Relaxed point defects in GeSb2Te4 (R3m)

Each is one defect in a periodic cell, named by the atoms that it adds and removes. Nearby atoms may have rearranged, and its site needn't be the most stable one. Unless it was free, the lattice is the bulk crystal's, which may come from another functional.

Ge in place of one Sb atom (Ge17Sb31Te64, charge -1), relaxed in r2SCAN+rVV10:
112
Lattice="-16.9718 0 0 -8.4859 -14.698 0 -8.4859 4.8993 13.9827" pbc="T T T"
Te -23.339 -13.456 1.335
Te -19.095 -13.454 1.335
Te -14.855 -13.452 1.333
Te -10.613 -13.456 1.334
Te -21.21 -9.784 1.332
Te -16.976 -9.777 1.337
Te -12.738 -9.783 1.329
Te -8.489 -9.784 1.334
Te -19.093 -6.109 1.326
Te -14.856 -6.108 1.326
Te -10.623 -6.114 1.315
Te -6.356 -6.114 1.315
Te -16.976 -2.434 1.332
Te -12.734 -2.434 1.334
Te -8.49 -2.425 1.32
Te -4.245 -2.433 1.331
Te -25.454 -12.269 4.368
Te -21.21 -12.266 4.365
Te -16.969 -12.277 4.385
Te -12.725 -12.266 4.363
Te -23.329 -8.592 4.376
Te -19.103 -8.583 4.393
Te -14.835 -8.582 4.389
Te -10.606 -8.591 4.377
Te -21.212 -4.924 4.375
Te -16.968 -4.921 4.368
Te -12.727 -4.923 4.375
Te -8.484 -4.92 4.37
Te -19.09 -1.245 4.365
Te -14.847 -1.245 4.367
Te -10.6 -1.243 4.373
Te -6.367 -1.244 4.373
Sb -27.577 -11.045 6.064
Sb -23.327 -11.045 6.064
Sb -19.086 -11.048 6.071
Sb -14.846 -11.047 6.068
Sb -25.451 -7.369 6.077
Sb -21.233 -7.359 6.112
Sb -16.966 -7.372 6.076
Sb -12.7 -7.36 6.112
Sb -23.336 -3.703 6.072
Sb -19.089 -3.705 6.062
Sb -14.844 -3.704 6.065
Sb -10.598 -3.703 6.073
Sb -8.48 -0.053 6.107
Sb -21.215 -0.022 6.06
Sb -16.967 -0.026 6.065
Sb -12.719 -0.022 6.063
Te -25.454 -9.799 8.087
Te -21.216 -9.803 8.092
Te -16.968 -9.802 8.094
Te -12.719 -9.802 8.092
Te -23.372 -6.104 8.106
Te -19.092 -6.122 8.091
Te -14.841 -6.122 8.093
Te -10.559 -6.105 8.107
Te -21.214 -2.452 8.085
Te -16.969 -2.453 8.088
Te -12.722 -2.454 8.086
Te -8.479 -2.499 8.099
Te -19.091 1.222 8.088
Te -14.847 1.221 8.088
Te -10.606 1.217 8.091
Te -6.358 1.217 8.091
Sb -19.1 -8.565 10.057
Sb -14.84 -8.565 10.057
Sb -27.551 -8.537 10.065
Sb -23.36 -8.536 10.064
Ge -25.453 -4.903 10.052
Sb -21.256 -4.89 10.064
Sb -16.969 -4.892 10.065
Sb -12.679 -4.891 10.065
Sb -23.351 -1.263 10.061
Sb -10.587 -1.264 10.064
Sb -19.096 -1.224 10.065
Sb -14.844 -1.226 10.062
Sb -12.73 2.449 10.063
Sb -8.484 2.442 10.054
Sb -21.211 2.451 10.064
Sb -16.97 2.457 10.064
Te -25.453 -7.259 11.732
Te -27.488 -3.724 11.73
Te -23.414 -3.723 11.728
Te -16.969 -7.351 11.785
Te -29.689 -7.346 11.787
Te -21.219 -7.345 11.787
Te -19.101 -3.679 11.785
Te -14.834 -3.68 11.784
Te -25.454 -0.012 11.786
Te -21.22 -0.01 11.783
Te -16.968 -0.003 11.787
Te -12.716 -0.012 11.783
Te -23.334 3.673 11.784
Te -19.087 3.682 11.783
Te -14.85 3.682 11.783
Te -10.604 3.672 11.783
Ge -29.705 -9.779 13.929
Ge -25.466 -9.766 13.91
Ge -21.228 -9.778 13.927
Ge -16.98 -9.779 13.927
Ge -27.58 -6.103 13.926
Ge -23.352 -6.101 13.925
Ge -19.104 -6.102 13.927
Ge -14.855 -6.102 13.928
Ge -25.465 -2.435 13.919
Ge -21.238 -2.44 13.901
Ge -16.98 -2.432 13.918
Ge -12.722 -2.441 13.904
Ge -23.343 1.242 13.924
Ge -19.102 1.243 13.92
Ge -14.858 1.244 13.919
Ge -10.616 1.242 13.923

Sb in place of one Te atom (Ge16Sb33Te63, charge -1), relaxed in r2SCAN+rVV10:
112
Lattice="-16.9718 0 0 -8.4859 -14.698 0 -8.4859 4.8993 13.9827" pbc="T T T"
Te -23.332 -13.453 1.318
Te -10.609 -13.452 1.317
Te -19.088 -13.442 1.317
Te -14.855 -13.442 1.315
Te -21.202 -9.782 1.316
Te -16.971 -9.777 1.31
Te -12.738 -9.782 1.316
Te -8.484 -9.779 1.314
Te -19.083 -6.107 1.316
Te -14.855 -6.107 1.317
Te -10.615 -6.114 1.329
Te -6.353 -6.112 1.33
Te -16.971 -2.429 1.317
Te -12.725 -2.431 1.313
Te -8.484 -2.419 1.324
Te -4.244 -2.43 1.312
Sb -8.479 -4.927 4.154
Te -23.318 -8.597 4.327
Te -10.615 -8.596 4.33
Te -21.202 -4.926 4.33
Te -12.731 -4.926 4.334
Te -10.6 -1.232 4.329
Te -6.364 -1.232 4.33
Te -25.453 -12.269 4.363
Te -21.216 -12.271 4.373
Te -16.967 -12.268 4.365
Te -12.719 -12.271 4.372
Te -19.091 -8.588 4.361
Te -14.843 -8.588 4.361
Te -16.966 -4.91 4.368
Te -19.089 -1.241 4.359
Te -14.846 -1.243 4.361
Sb -25.449 -7.288 5.88
Sb -23.402 -3.744 5.893
Sb -10.525 -3.744 5.891
Sb -27.566 -11.041 6.062
Sb -23.337 -11.04 6.06
Sb -19.084 -11.046 6.057
Sb -14.847 -11.046 6.056
Sb -21.214 -7.369 6.061
Sb -16.965 -7.373 6.053
Sb -12.717 -7.369 6.064
Sb -19.098 -3.693 6.056
Sb -14.833 -3.694 6.06
Sb -21.214 -0.04 6.06
Sb -16.966 -0.024 6.061
Sb -12.718 -0.041 6.06
Sb -8.48 -0.035 6.065
Te -25.453 -9.819 8.111
Te -21.208 -9.802 8.077
Te -16.968 -9.799 8.083
Te -12.726 -9.802 8.079
Te -23.337 -6.122 8.075
Te -19.087 -6.127 8.077
Te -14.848 -6.128 8.079
Te -10.596 -6.123 8.075
Te -16.967 -2.456 8.084
Te -8.481 -2.457 8.073
Te -21.199 -2.446 8.103
Te -12.734 -2.446 8.103
Te -19.093 1.225 8.082
Te -14.842 1.225 8.08
Te -10.602 1.225 8.077
Te -6.361 1.225 8.077
Sb -27.564 -8.56 10.016
Sb -23.342 -8.562 10.016
Sb -25.454 -4.895 10.028
Sb -21.224 -4.894 10.017
Sb -12.709 -4.895 10.017
Sb -23.336 -1.232 10.018
Sb -19.099 -1.229 10.037
Sb -14.836 -1.228 10.035
Sb -10.6 -1.231 10.018
Sb -16.968 2.469 10.032
Sb -19.096 -8.564 10.061
Sb -14.84 -8.564 10.061
Sb -16.968 -4.882 10.08
Sb -21.201 2.448 10.081
Sb -12.737 2.448 10.081
Sb -8.483 2.449 10.061
Te -16.967 -7.352 11.784
Te -29.687 -7.348 11.769
Te -25.452 -7.35 11.761
Te -21.217 -7.347 11.77
Te -27.572 -3.678 11.762
Te -23.332 -3.678 11.761
Te -19.098 -3.678 11.778
Te -14.834 -3.679 11.777
Te -25.453 -0.006 11.769
Te -21.217 -0.006 11.78
Te -16.968 -0.002 11.781
Te -12.717 -0.006 11.78
Te -23.333 3.676 11.784
Te -19.088 3.68 11.778
Te -14.847 3.68 11.778
Te -10.602 3.676 11.783
Ge -29.698 -9.774 13.915
Ge -25.461 -9.768 13.917
Ge -21.221 -9.772 13.914
Ge -16.974 -9.773 13.921
Ge -27.581 -6.098 13.906
Ge -23.339 -6.096 13.907
Ge -19.097 -6.098 13.915
Ge -14.85 -6.099 13.915
Ge -25.457 -2.425 13.91
Ge -21.221 -2.428 13.918
Ge -16.973 -2.414 13.909
Ge -12.724 -2.428 13.919
Ge -23.337 1.247 13.912
Ge -19.085 1.236 13.907
Ge -14.86 1.237 13.907
Ge -10.608 1.248 13.912
